Relaxed structures from a DFT study of these cases:
- an O vacancy near the interface of amorphous Al2O3 on amorphous InGaZnO4
- an O vacancy with added 2 F near the interface of amorphous Al2O3 on amorphous InGaZnO4

They can include metastable forms and reference structures, such as a clean host or a free molecule. Learned potentials proposed many of the starting structures, and made any amorphous part.

A periodic cell (Al52F2Ga20In20O157Zn20), relaxed in r2SCAN:
271
Lattice="11 0 0 0 11 0 0 0 25.6374" pbc="T T T"
O 7.606 9.53 0.118
O 0.18 9.845 0.229
Ga 8.312 3.789 0.283
In 2.584 3.93 0.505
O 5.651 7.163 0.534
Zn 6.894 0.251 0.67
Zn 3.506 0.509 0.684
O 9.011 5.376 1.033
O 1.363 7.689 0.972
Ga 5.67 5.3 1.075
In 3.587 7.539 1.084
O 5.784 3.21 1.164
In 0.034 6.076 1.228
O 3.811 5.407 1.305
In 9.076 8.983 1.423
O 3.048 2.173 1.641
O 9.076 2.717 1.597
Zn 10.991 2.847 1.625
O 3.256 9.787 1.613
O 0.367 0.917 1.733
Zn 1.366 9.633 1.83
O 0.968 4.406 2.196
O 5.772 0.258 2.332
O 8.746 10.706 2.544
Ga 5.787 2.096 2.566
O 9.852 7.42 2.555
F 7.365 8.243 2.569
O 6.41 5.522 2.825
Zn 8.438 5.812 2.909
Ga 10.368 0.308 3.139
O 4.362 7.731 3.068
Ga 2.86 2.025 3.453
Zn 8.83 2.875 3.512
O 0.376 9.708 3.513
In 4.238 9.885 3.499
O 1.219 6.706 3.636
O 7.152 2.051 3.803
O 4.608 2.67 3.898
Zn 5.07 4.72 4.006
Ga 1.413 4.859 3.976
Ga 10.883 7.91 4.02
O 2.875 0.359 4.163
O 9.331 4.563 4.23
In 6.168 7.463 4.207
In 7.336 10.895 4.202
Zn 3.04 7.07 4.337
O 1.653 2.997 4.385
O 10.118 1.491 4.513
O 3.264 5.138 4.571
O 5.884 9.503 4.699
O 7.952 6.906 5.091
O 2.934 8.818 5.126
Zn 1.593 10.183 5.054
Ga 5.735 2.425 5.514
O 6.211 4.22 5.54
O 8.785 10.048 5.508
Zn 0.134 2.961 5.672
O 10.712 8.09 5.794
O 0.874 4.92 5.877
O 6.715 0.982 6.022
In 8.307 4.999 5.975
O 5.064 6.828 6.025
In 2.81 4.036 6.394
In 9.758 0.554 6.515
O 4.159 2.321 6.593
In 8.716 8.231 6.644
O 0.826 10.753 6.74
Zn 0.33 6.512 6.804
In 3.968 8.331 6.896
O 9.731 2.64 7.044
Zn 2.734 0.936 7.107
O 1.499 2.534 7.187
Zn 5.656 5.422 7.33
O 4.163 10.423 7.309
O 9.454 6.28 7.429
O 1.775 7.675 7.614
In 6.367 10.825 7.681
O 7.434 4.443 7.799
O 7.046 8.814 7.811
Ga 0.828 9.279 7.887
O 4.021 4.517 8.029
O 8.448 0.411 8.188
In 8.073 2.558 8.511
Ga 4.414 2.715 8.56
O 10.122 9.017 8.592
O 6.072 1.88 8.668
In 0.238 3.045 8.809
Zn 8.535 5.51 9.042
O 4.208 8.329 9.019
O 3.322 1.175 9.118
O 5.929 6.121 9.238
Ga 3.874 10.22 9.213
O 1.959 9.764 9.34
O 10.948 1.113 9.546
Zn 2.273 7.587 9.555
O 9.431 3.802 9.657
In 6.308 8.149 9.662
O 5.686 10.393 9.826
O 1.69 3.903 10.004
In 9.352 10.952 10.047
Zn 1.649 0.512 10.114
Ga 9.992 7.892 10.114
O 8.319 7.066 10.231
Ga 4.694 5.287 10.299
O 4.532 3.423 10.382
O 0.494 6.918 10.372
Zn 6.096 1.273 10.567
O 8.044 1.52 10.604
O 3.208 6.404 10.747
Ga 2.875 3.008 11.188
O 9.762 9.355 11.291
In 1.199 5.324 11.597
O 2.178 1.398 11.698
In 9.187 2.858 11.718
O 3.386 9.351 11.811
O 5.439 5.919 11.992
Zn 7.525 6.275 11.963
Ga 4.225 7.5 11.959
O 5.898 8.476 11.952
O 5.198 1.219 12.242
O 10.962 3.664 12.256
O 8.116 4.533 12.396
Zn 5.004 10.32 12.365
O 2.826 4.232 12.536
O 10.104 1.05 12.734
Ga 0.926 1.261 13.024
Ga 9.795 8.929 13.092
O 8.301 7.74 13.213
Ga 2.287 9.112 13.303
Zn 4.353 4.895 13.405
O 0.544 8.27 13.408
O 3.259 7.347 13.493
O 0.582 5.605 13.641
Ga 5.915 2.032 13.687
O 7.77 2.174 13.764
Ga 6.688 8.43 13.759
O 1.522 10.743 13.892
O 5.863 3.838 14.016
Al 0.056 3.985 14.046
Al 7.744 4.05 14.05
O 6.246 10.183 14.053
O 0.969 2.496 14.339
Al 0.646 6.98 14.642
O 9.479 9.929 14.583
In 9.302 1.062 14.768
O 9.433 3.795 14.834
O 7.463 5.57 15.031
O 3.107 9.228 15.096
O 5.731 7.597 15.21
O 4.118 5.688 15.333
Al 3.643 7.501 15.31
O 5.307 1.441 15.375
O 10.203 7.234 15.604
Al 1.934 10.434 15.631
O 1.972 6.773 15.739
Al 6.178 10.92 15.657
O 3.061 3.393 15.832
Al 5.82 5.671 15.81
Al 8.642 6.482 16.036
Al 1.398 2.513 16.082
O 0.659 4.259 16.095
Al 2.447 5.044 16.077
Al 9.819 8.972 16.051
O 7.82 0.299 16.212
O 2.233 0.987 16.309
O 8.177 8.235 16.349
Al 4.583 2.749 16.412
O 0.457 9.662 16.364
O 10.523 1.865 16.475
Al 9.814 3.571 16.658
O 5.734 4.089 16.773
O 5.521 9.742 16.782
Al 6.5 8.205 16.916
O 8.064 2.801 17.227
O 8.921 5.14 17.188
O 3.954 7.655 17.285
O 6.638 6.377 17.358
Al 7.272 4.316 17.613
O 2.714 10.154 17.702
Al 7.882 1.145 17.762
Al 4.178 9.305 17.83
O 4.273 1.925 17.929
O 2.513 5.205 17.853
Al 2.615 1.042 18.145
O 1.525 2.572 18.065
Al 0.972 9.577 18.076
Al 2.723 6.872 18.324
O 10.301 3.507 18.501
O 6.464 0.528 18.633
Al 10.866 1.783 18.63
Al 1.139 4.301 18.627
O 1.36 7.94 18.559
O 10.171 9.086 18.554
O 6.732 8.492 18.699
O 0.848 0.2 18.828
O 9.302 0.809 18.75
O 0.103 5.742 18.893
Al 7.192 6.779 19.133
Al 9.444 5.038 19.218
O 7.461 4.726 19.327
O 8.927 6.827 19.337
Al 10.68 7.432 19.272
Al 5.093 1.499 19.466
O 4.537 9.338 19.615
Al 9.458 10.295 19.644
Al 6.362 9.963 19.766
O 3.315 0.871 19.894
O 3.443 6.735 19.943
O 1.855 4.242 20.343
O 5.934 6.376 20.33
O 5.974 2.791 20.438
O 0.423 1.91 20.453
O 7.967 10.181 20.494
Al 0.948 0.193 20.714
Al 4.833 7.755 20.718
Al 6.139 4.614 20.771
O 2.029 9.744 20.844
O 5.551 0.339 20.876
Al 3.729 10.442 20.949
O 9.754 4.709 20.959
O 0.092 7.469 21.005
Al 2.941 5.464 21.051
O 10.417 10.364 21.078
O 6.188 8.768 21.438
Al 1.28 2.997 21.472
O 4.359 4.537 21.61
Al 6.578 1.657 21.793
Al 0.053 5.774 21.826
Al 1.649 8.157 21.758
O 3.607 8.284 21.978
Al 7.552 9.632 22.117
O 8.242 2.334 22.23
O 1.829 6.284 22.155
O 7.17 4.841 22.294
Al 8.841 4.152 22.377
O 0.978 0.435 22.536
O 2.658 2.438 22.513
O 0.435 3.981 22.642
O 3.842 10.933 22.759
Al 4.119 3.348 22.902
Al 10.569 10.239 22.864
O 6.993 0.131 22.996
O 9.026 9.082 22.952
O 5.584 2.37 23.117
O 9.808 5.97 23.113
Al 2.436 0.835 23.321
O 0.713 8.816 23.3
O 4.993 6.429 23.496
Al 4.2 7.944 23.585
Al 6.537 5.747 23.695
Al 9.196 7.476 23.671
Al 5.34 10.867 23.72
Al 8.643 1.68 23.853
O 7.536 7.161 24.149
O 9.957 0.514 24.156
O 9.291 3.529 24.18
O 5.419 9.149 24.181
Al 0.084 3.888 24.332
O 4.044 3.478 24.669
O 2.938 8.188 24.751
O 2.088 0.431 24.969
Al 5.691 2.642 25.025
Al 1.221 8.582 24.997
O 6.679 4.605 25.093
O 5.152 0.808 25.225
O 7.472 1.95 25.178
O 0.975 5.1 25.226
F 9.989 7.671 25.235
Al 6.565 8.246 25.181
O 0.552 2.513 25.326
Al 0.365 0.678 25.502

A periodic cell (Al52F2Ga20In20O157Zn20), relaxed in r2SCAN:
271
Lattice="11 0 0 0 11 0 0 0 25.6374" pbc="T T T"
O 0.105 9.751 0.175
Ga 8.327 3.714 0.292
O 7.516 9.591 0.263
In 2.648 3.938 0.535
Zn 6.777 0.293 0.601
O 5.769 7.218 0.598
Zn 3.534 0.487 0.672
O 1.381 7.697 1.023
O 5.875 3.238 1.148
O 9.155 5.196 1.127
Ga 5.754 5.339 1.052
In 3.643 7.545 1.064
In 0.081 6.07 1.248
O 3.894 5.419 1.326
In 9.28 9.18 1.258
O 3.054 2.16 1.623
O 9.055 2.566 1.589
Zn 10.978 2.791 1.606
O 3.287 9.746 1.586
O 0.374 0.811 1.711
Zn 1.397 9.592 1.792
O 5.59 0.341 2.177
O 0.968 4.337 2.221
Ga 5.821 2.109 2.553
O 9.684 7.513 2.571
O 8.825 10.558 2.741
O 6.457 5.589 2.849
Zn 8.496 5.766 2.898
O 4.401 7.724 3.084
Ga 10.449 0.282 3.205
Ga 2.913 1.993 3.434
In 4.377 9.906 3.418
Zn 8.854 2.822 3.495
O 0.456 9.67 3.523
O 1.121 6.659 3.605
O 7.146 1.988 3.841
O 4.635 2.705 3.873
Zn 5.042 4.723 3.973
Ga 1.38 4.808 3.982
Ga 10.803 7.908 3.992
O 2.984 0.324 4.147
O 9.297 4.523 4.236
Zn 2.948 7.102 4.242
In 6.134 7.382 4.308
O 1.735 2.946 4.425
O 6.155 9.468 4.409
O 10.115 1.514 4.486
In 7.593 10.955 4.461
O 3.237 5.18 4.559
Zn 1.698 10.129 5.01
O 7.994 6.958 5.084
O 3.051 8.783 5.146
Ga 5.756 2.4 5.497
O 6.202 4.211 5.519
Zn 0.116 2.796 5.655
O 10.762 8.044 5.784
O 8.945 10.143 5.839
O 0.825 4.819 5.855
In 8.279 5.009 5.952
O 6.711 0.972 6.127
O 5.143 6.797 6.106
In 2.789 3.955 6.324
O 4.156 2.26 6.55
Zn 0.336 6.433 6.748
In 8.779 8.218 6.717
O 1.009 10.662 6.755
In 3.977 8.247 6.952
In 9.967 0.415 7.108
Zn 2.782 0.847 7.072
O 9.736 2.535 7.132
O 1.495 2.465 7.183
Zn 5.649 5.344 7.366
O 9.46 6.228 7.404
O 4.236 10.341 7.36
O 1.857 7.531 7.596
O 7.44 4.424 7.789
O 7.036 8.78 7.828
Ga 0.922 9.129 7.82
In 6.397 10.811 7.81
O 3.978 4.463 7.98
O 8.383 0.364 8.523
In 8.037 2.553 8.542
Ga 4.357 2.682 8.517
O 10.196 8.907 8.457
O 6.025 1.886 8.674
In 0.238 3.056 8.775
Zn 8.535 5.519 9.026
O 3.303 1.131 9.084
O 4.229 8.265 9.082
O 10.884 0.99 9.285
O 5.931 6.048 9.28
O 1.97 9.68 9.326
Ga 3.875 10.157 9.259
Zn 2.27 7.529 9.579
O 9.451 3.835 9.652
In 6.323 8.098 9.667
O 5.642 10.399 9.946
Zn 1.597 0.483 9.964
O 1.654 3.9 10.007
Ga 9.996 7.945 10.066
O 8.326 7.084 10.21
O 4.49 3.379 10.374
Ga 4.692 5.243 10.351
O 0.475 6.93 10.375
In 9.331 0.223 10.496
Zn 5.971 1.408 10.585
O 7.904 1.767 10.701
O 3.186 6.345 10.78
Ga 2.829 2.985 11.18
O 9.753 9.358 11.28
O 2.079 1.368 11.578
In 1.194 5.335 11.607
In 9.145 3.073 11.707
O 3.412 9.319 11.785
O 5.408 5.883 12.027
Zn 7.491 6.374 11.975
Ga 4.223 7.47 11.972
O 5.925 8.413 11.975
O 5.142 1.217 12.278
O 10.973 3.655 12.284
Zn 5.068 10.297 12.257
O 10.072 1.002 12.453
O 8.1 4.663 12.459
O 2.792 4.169 12.564
Ga 0.876 1.224 12.935
Ga 9.809 8.925 13.087
O 8.308 7.777 13.243
Ga 2.301 9.115 13.276
Zn 4.327 4.844 13.434
O 0.55 8.279 13.395
O 3.237 7.345 13.493
O 0.542 5.623 13.62
Ga 5.94 2.006 13.688
O 7.806 2.194 13.745
Ga 6.689 8.45 13.799
O 1.512 10.745 13.839
O 5.866 3.811 14.012
O 6.27 10.21 14.044
Al 0.05 3.996 14.085
Al 7.716 4.089 14.079
O 0.777 2.368 14.331
Al 0.636 6.992 14.631
O 9.518 9.995 14.552
In 9.309 1.108 14.779
O 9.401 3.816 14.846
O 7.433 5.606 15.045
O 3.097 9.243 15.071
O 5.712 7.622 15.225
O 4.11 5.699 15.326
Al 3.624 7.517 15.31
O 5.33 1.453 15.38
O 10.191 7.27 15.587
Al 1.923 10.448 15.594
O 1.958 6.778 15.729
Al 6.186 10.929 15.66
O 3.052 3.39 15.764
Al 5.801 5.726 15.839
O 0.667 4.257 15.965
Al 8.632 6.517 16.032
Al 9.817 9.014 16.036
Al 1.378 2.509 16.052
Al 2.438 5.045 16.055
O 7.831 0.318 16.21
O 2.227 0.998 16.272
O 8.168 8.281 16.319
O 0.457 9.684 16.349
Al 4.584 2.773 16.384
O 10.494 1.885 16.501
Al 9.773 3.587 16.665
O 5.719 4.127 16.771
O 5.519 9.757 16.782
Al 6.51 8.239 16.939
O 8.044 2.826 17.228
O 8.913 5.171 17.177
O 3.934 7.669 17.276
O 6.639 6.415 17.367
Al 7.259 4.348 17.616
O 2.719 10.177 17.683
Al 7.878 1.163 17.767
O 2.488 5.206 17.829
Al 4.173 9.318 17.832
O 4.278 1.945 17.896
O 1.526 2.607 18.012
Al 2.616 1.066 18.115
Al 0.976 9.601 18.066
Al 2.703 6.875 18.317
O 10.307 3.544 18.468
O 10.175 9.113 18.547
O 6.471 0.533 18.635
Al 10.859 1.809 18.599
O 1.356 7.964 18.556
Al 1.15 4.306 18.677
O 6.751 8.517 18.71
O 0.856 0.239 18.785
O 9.296 0.831 18.754
O 0.121 5.765 18.909
Al 9.455 5.062 19.22
Al 7.199 6.8 19.152
O 7.46 4.762 19.321
O 8.937 6.848 19.334
Al 10.685 7.459 19.292
Al 5.1 1.522 19.443
O 4.541 9.355 19.609
Al 9.46 10.316 19.648
Al 6.377 9.971 19.81
O 3.321 0.917 19.861
O 3.428 6.74 19.929
O 5.925 6.397 20.327
O 0.433 1.966 20.387
O 5.98 2.806 20.409
O 1.867 4.234 20.363
O 7.994 10.164 20.53
Al 0.966 0.252 20.672
Al 4.824 7.775 20.705
Al 6.118 4.623 20.76
O 2.052 9.797 20.788
O 5.549 0.364 20.865
O 9.772 4.692 20.935
Al 3.735 10.495 20.913
O 0.072 7.511 21.034
Al 2.919 5.487 21.064
O 10.45 10.402 21.055
O 6.188 8.789 21.43
Al 1.27 2.983 21.507
O 4.353 4.564 21.591
Al 1.666 8.223 21.741
Al 6.592 1.671 21.783
Al 0.012 5.795 21.852
O 3.609 8.262 21.974
O 8.251 2.343 22.223
O 1.797 6.311 22.153
Al 7.61 9.561 22.159
O 7.127 4.82 22.274
Al 8.835 4.218 22.387
O 0.964 0.617 22.471
O 2.682 2.477 22.548
O 0.434 3.999 22.664
O 3.828 10.938 22.719
Al 10.623 10.283 22.834
Al 4.138 3.395 22.906
O 6.994 0.091 22.987
O 9.13 9.062 23.013
O 5.601 2.41 23.089
O 9.612 5.883 23.051
O 0.951 9.09 23.211
Al 2.435 0.841 23.313
Al 6.524 5.778 23.648
O 4.923 6.354 23.573
Al 4.192 7.902 23.584
Al 5.328 10.831 23.666
Al 8.673 1.698 23.835
Al 9.214 7.421 23.797
O 7.413 7.295 23.876
O 9.97 0.508 24.149
O 9.316 3.492 24.203
O 5.377 9.138 24.203
Al 0.113 3.833 24.358
F 10.97 7.283 24.478
O 4.094 3.514 24.681
O 2.933 8.083 24.758
Al 1.206 8.469 24.895
O 2.08 0.375 24.955
Al 5.694 2.632 24.988
O 5.111 0.83 25.132
O 7.459 1.955 25.136
O 6.78 4.707 25.106
Al 6.618 8.277 25.151
O 0.543 2.447 25.338
O 1.032 5.005 25.281
Al 0.368 0.637 25.476
F 9.027 7.538 25.609

A periodic cell (Al52F2Ga20In20O157Zn20), relaxed in r2SCAN:
271
Lattice="11 0 0 0 11 0 0 0 25.6374" pbc="T T T"
Ga 8.403 3.765 0.179
O 0.249 9.895 0.226
O 7.615 9.488 0.277
In 2.605 3.928 0.483
Zn 6.829 0.218 0.643
Zn 3.606 0.511 0.686
O 5.792 7.169 0.671
O 9.11 5.342 1.03
O 1.391 7.738 0.999
Ga 5.726 5.264 1.082
In 3.668 7.521 1.08
O 5.818 3.197 1.163
In 9.41 9.201 1.211
O 3.867 5.399 1.3
In 0.081 6.111 1.25
O 3.061 2.175 1.613
O 9.039 2.698 1.566
Zn 10.949 2.887 1.575
O 3.343 9.747 1.572
O 0.368 0.953 1.703
Zn 1.475 9.677 1.843
O 5.622 0.309 2.184
O 0.969 4.389 2.199
O 9.703 7.546 2.515
Ga 5.825 2.084 2.565
O 8.841 10.607 2.656
Zn 8.48 5.734 2.85
O 6.446 5.537 2.865
O 4.396 7.708 3.094
Ga 10.45 0.345 3.168
Ga 2.897 2.002 3.417
In 4.381 9.891 3.439
Zn 8.84 2.842 3.487
O 0.445 9.715 3.498
O 1.128 6.692 3.575
O 7.168 1.972 3.823
O 4.634 2.672 3.885
Zn 5.043 4.691 4.002
Ga 1.387 4.832 3.964
Ga 10.802 7.935 3.965
O 2.949 0.312 4.086
O 9.302 4.545 4.213
Zn 2.95 7.105 4.263
In 6.134 7.355 4.305
O 1.721 2.965 4.398
O 6.172 9.439 4.384
In 7.596 10.937 4.415
O 10.103 1.528 4.494
O 3.239 5.182 4.55
Zn 1.689 10.136 5.013
O 7.994 6.951 5.08
O 3.056 8.8 5.139
Ga 5.729 2.377 5.518
O 6.206 4.18 5.533
Zn 0.105 2.85 5.636
O 0.829 4.852 5.83
O 10.752 8.052 5.751
O 8.953 10.14 5.788
In 8.294 5.005 5.952
O 6.661 0.918 6.079
O 5.125 6.79 6.101
In 2.784 3.965 6.319
O 4.128 2.256 6.552
Zn 0.338 6.461 6.74
In 8.779 8.227 6.71
O 1 10.671 6.744
In 9.959 0.468 7.016
In 3.972 8.251 6.959
Zn 2.757 0.854 7.095
O 9.712 2.587 7.098
O 1.476 2.489 7.164
Zn 5.651 5.349 7.373
O 9.47 6.231 7.396
O 4.208 10.339 7.367
O 1.847 7.56 7.592
O 7.446 4.44 7.792
O 7.037 8.777 7.828
Ga 0.915 9.163 7.85
In 6.381 10.807 7.799
O 3.973 4.465 7.973
O 8.387 0.378 8.445
In 8.032 2.565 8.545
Ga 4.349 2.688 8.525
O 10.188 8.89 8.454
O 6.017 1.894 8.652
In 0.233 3.067 8.766
Zn 8.551 5.516 9.029
O 3.292 1.143 9.084
O 4.221 8.263 9.086
O 10.898 0.988 9.205
O 5.926 6.058 9.272
O 1.958 9.696 9.345
Ga 3.864 10.152 9.277
Zn 2.27 7.503 9.574
O 9.464 3.831 9.664
In 6.327 8.101 9.68
O 5.646 10.406 9.914
Zn 1.587 0.511 9.972
O 1.635 3.907 10.024
Ga 9.999 7.918 10.062
O 8.329 7.064 10.217
In 9.341 0.192 10.398
O 4.486 3.389 10.38
Ga 4.709 5.25 10.357
O 0.481 6.906 10.372
Zn 5.981 1.385 10.577
O 7.906 1.749 10.648
O 3.197 6.334 10.782
Ga 2.826 3.005 11.186
O 9.749 9.345 11.242
O 2.106 1.379 11.585
In 1.164 5.319 11.639
In 9.167 3.004 11.713
O 3.406 9.338 11.768
O 5.43 5.883 12.033
Zn 7.544 6.354 12.014
Ga 4.226 7.475 11.964
O 5.909 8.437 11.961
O 10.095 0.967 12.281
O 5.176 1.208 12.287
O 0.013 3.565 12.339
Zn 5.048 10.3 12.297
O 8.155 4.628 12.457
O 2.773 4.168 12.596
Ga 0.838 1.238 12.885
Ga 9.793 8.965 13.056
O 8.298 7.817 13.222
Ga 2.276 9.109 13.25
Zn 4.363 4.801 13.408
O 0.518 8.287 13.406
O 3.197 7.357 13.451
O 0.387 5.626 13.597
Ga 5.998 1.952 13.712
O 7.863 2.163 13.718
Ga 6.671 8.453 13.803
O 1.498 10.752 13.793
O 5.899 3.77 14.018
Al 0.001 3.974 14.133
Al 7.738 4.08 14.082
O 6.285 10.22 14.084
O 0.536 2.212 14.404
O 9.509 10.05 14.52
Al 0.578 6.979 14.63
In 9.378 1.165 14.843
O 9.366 3.759 14.934
O 7.471 5.627 14.98
O 5.654 7.602 15.131
O 3.075 9.248 15.061
O 4.106 5.675 15.267
Al 3.631 7.512 15.256
O 5.383 1.434 15.418
Al 1.886 10.456 15.545
O 10.146 7.285 15.606
O 3.065 3.344 15.732
O 1.953 6.758 15.67
Al 6.249 10.906 15.717
Al 5.818 5.747 15.755
O 0.732 4.247 15.873
Al 2.466 5.022 15.989
Al 9.796 9.037 15.982
Al 1.351 2.506 16.071
Al 8.56 6.548 16.111
O 7.875 0.387 16.268
O 2.177 0.986 16.273
O 0.422 9.72 16.34
Al 4.62 2.792 16.375
O 8.158 8.357 16.356
O 10.462 1.923 16.646
Al 9.655 3.571 16.772
O 5.716 4.17 16.776
O 5.601 9.708 16.854
Al 6.582 8.197 17.125
O 8.943 5.192 17.217
O 6.705 6.404 17.232
O 3.945 7.667 17.238
O 7.979 2.927 17.396
Al 7.209 4.546 17.71
O 2.715 10.192 17.686
Al 7.878 1.232 17.832
O 2.495 5.2 17.771
Al 4.158 9.318 17.789
O 4.262 1.964 17.884
O 1.537 2.611 18.023
Al 2.611 1.065 18.11
Al 0.965 9.629 18.052
Al 2.719 6.864 18.26
O 10.338 3.583 18.543
O 1.377 7.965 18.472
Al 10.87 1.826 18.634
O 10.232 9.162 18.628
O 6.453 0.569 18.652
Al 1.229 4.294 18.699
O 0.869 0.252 18.822
O 9.289 0.886 18.836
O 6.816 8.485 18.882
O 0.256 5.737 19.119
O 9.097 6.865 19.201
Al 9.518 5.09 19.27
Al 10.788 7.486 19.294
Al 5.077 1.58 19.427
O 7.492 4.905 19.445
O 4.53 9.399 19.575
Al 9.476 10.354 19.689
Al 7.471 7.035 19.782
Al 6.348 10.051 19.829
O 3.326 0.931 19.866
O 3.471 6.745 19.866
O 2.046 4.161 20.323
O 5.982 2.882 20.381
O 0.471 1.955 20.453
O 5.929 6.473 20.502
O 7.977 10.205 20.527
Al 0.978 0.231 20.717
Al 4.784 7.832 20.687
Al 6.146 4.693 20.808
O 2.078 9.783 20.85
O 5.547 0.458 20.881
Al 3.755 10.52 20.919
Al 3 5.487 21.018
O 0.129 7.569 21.03
O 9.709 4.779 21.054
O 10.443 10.427 21.116
F 8.095 7.635 21.421
Al 1.382 2.993 21.486
O 6.006 8.997 21.48
Al 6.559 1.739 21.715
O 4.41 4.6 21.653
Al 0.1 5.819 21.823
Al 1.691 8.181 21.776
O 3.594 8.198 22.006
O 1.868 6.29 22.084
Al 7.652 9.391 22.058
O 8.25 2.235 22.217
O 7.2 4.798 22.325
Al 8.813 3.985 22.37
O 1.036 0.483 22.547
O 2.756 2.426 22.516
O 0.542 4.015 22.606
O 3.883 10.892 22.746
Al 4.172 3.388 22.919
Al 10.643 10.267 22.889
O 7.108 0.059 23.043
O 5.642 2.409 23.09
O 9.119 9.18 23.09
Al 2.51 0.839 23.331
O 10.147 6.116 23.263
O 0.816 8.874 23.322
O 5.081 6.415 23.648
Al 4.256 7.907 23.593
Al 8.415 1.25 23.74
Al 6.636 5.736 23.725
Al 9.295 7.518 23.656
Al 5.406 10.783 23.659
O 9.316 3.737 24.128
O 9.977 0.506 24.173
O 7.637 7.16 24.166
O 5.478 9.103 24.226
Al 0.092 4.059 24.28
O 4.103 3.481 24.68
O 3.001 8.147 24.772
O 2.132 0.488 24.986
Al 5.737 2.625 25.009
Al 1.297 8.578 25.002
O 5.182 0.788 25.127
O 7.503 1.905 25.127
O 6.746 4.6 25.123
Al 6.642 8.204 25.216
O 0.543 2.617 25.286
O 1.07 5.165 25.251
F 10.033 7.736 25.279
Al 0.406 0.786 25.463
